Relaxed structures: In0.8125Ga0.1875As/Al0.5625Ga0.4375As0.375Sb0.625 on InP(001)

Each layer is strained to the substrate's lattice, and an alloy is one quasirandom cell.

A superlattice of the two layers (Al15As31Ga14In19Sb17), relaxed in r2SCAN:
96
Lattice="8.3226 0 0 0 8.3226 0 0 0 36.4831" pbc="T T T"
Ga 4.153 4.198 0.78
In 8.318 4.189 0.836
In 4.183 8.302 0.829
In 8.284 8.293 0.926
As 2.189 4.17 2.243
As 6.126 4.263 2.295
As 2.108 0.001 2.384
As 6.192 8.214 2.485
In 2.129 2.128 3.867
In 6.191 2.132 3.851
In 2.117 6.202 3.876
Ga 6.183 6.184 3.87
As 8.318 2.09 5.349
As 8.215 6.216 5.267
As 4.249 6.137 5.404
As 4.164 2.181 5.487
Ga 4.176 4.176 6.895
In 8.305 4.175 6.889
In 4.174 8.302 6.897
In 8.298 8.295 6.879
As 2.178 4.175 8.328
As 6.141 4.161 8.352
As 2.081 8.316 8.448
As 6.231 0.001 8.474
In 2.123 2.128 9.977
In 6.2 2.125 9.976
In 2.122 6.202 9.971
In 6.196 6.2 9.97
As 8.31 2.106 11.492
As 8.317 6.215 11.464
As 4.177 2.189 11.626
As 4.163 6.139 11.601
In 8.291 8.305 13.013
Ga 4.185 4.181 13.083
In 8.284 4.177 13.07
In 4.176 8.311 13.055
As 2.06 0.004 14.547
As 2.169 4.164 14.472
As 6.144 4.252 14.608
As 6.245 8.225 14.642
In 2.098 2.106 16.062
In 6.222 2.076 16.097
In 2.093 6.222 16.062
Ga 6.215 6.244 16.092
As 8.235 6.242 17.542
As 0.016 2.077 17.641
As 4.236 6.259 17.575
As 4.142 2.067 17.672
Ga 4.172 4.188 18.939
Al 8.307 4.183 18.908
Al 0.06 8.299 18.958
Al 4.092 8.302 18.985
As 2.077 8.289 20.405
Sb 2.082 4.188 20.483
Sb 6.24 4.16 20.515
Sb 6.24 8.321 20.505
Al 2.095 1.938 21.896
Ga 2.091 6.363 21.953
Al 6.229 2.076 22.093
Al 6.229 6.244 22.088
Sb 0.063 2.039 23.558
Sb 4.101 2.044 23.619
Sb 0.049 6.283 23.572
Sb 4.11 6.275 23.628
Ga 0.121 4.159 25.065
Al 0.019 0.005 25.208
Ga 4.032 4.158 25.159
Ga 4.152 0.001 25.252
As 2.056 0 26.596
As 6.283 0.001 26.582
As 2.031 4.161 26.592
Sb 6.281 4.162 26.566
Al 6.364 1.966 28.045
Ga 2.007 2.077 27.958
Ga 2.008 6.246 27.961
Al 6.364 6.358 28.046
As 0.052 2.035 29.468
Sb 4.14 2.047 29.469
As 0.052 6.29 29.472
Sb 4.141 6.277 29.475
Al 0.024 4.161 30.763
Al 0.121 0.004 30.927
Ga 4.158 4.16 30.971
Al 4.014 0.004 31.1
Sb 6.303 4.156 32.424
As 2.033 0.005 32.526
Sb 6.263 0.01 32.457
Sb 2.037 4.145 32.461
Al 2.069 1.988 34.004
Al 6.25 2.095 34.044
Al 6.249 6.232 34.014
Ga 2.067 6.306 33.954
Sb 0.017 6.275 35.545
Sb 0 2.046 35.605
Sb 4.158 2.152 35.619
Sb 4.137 6.186 35.558
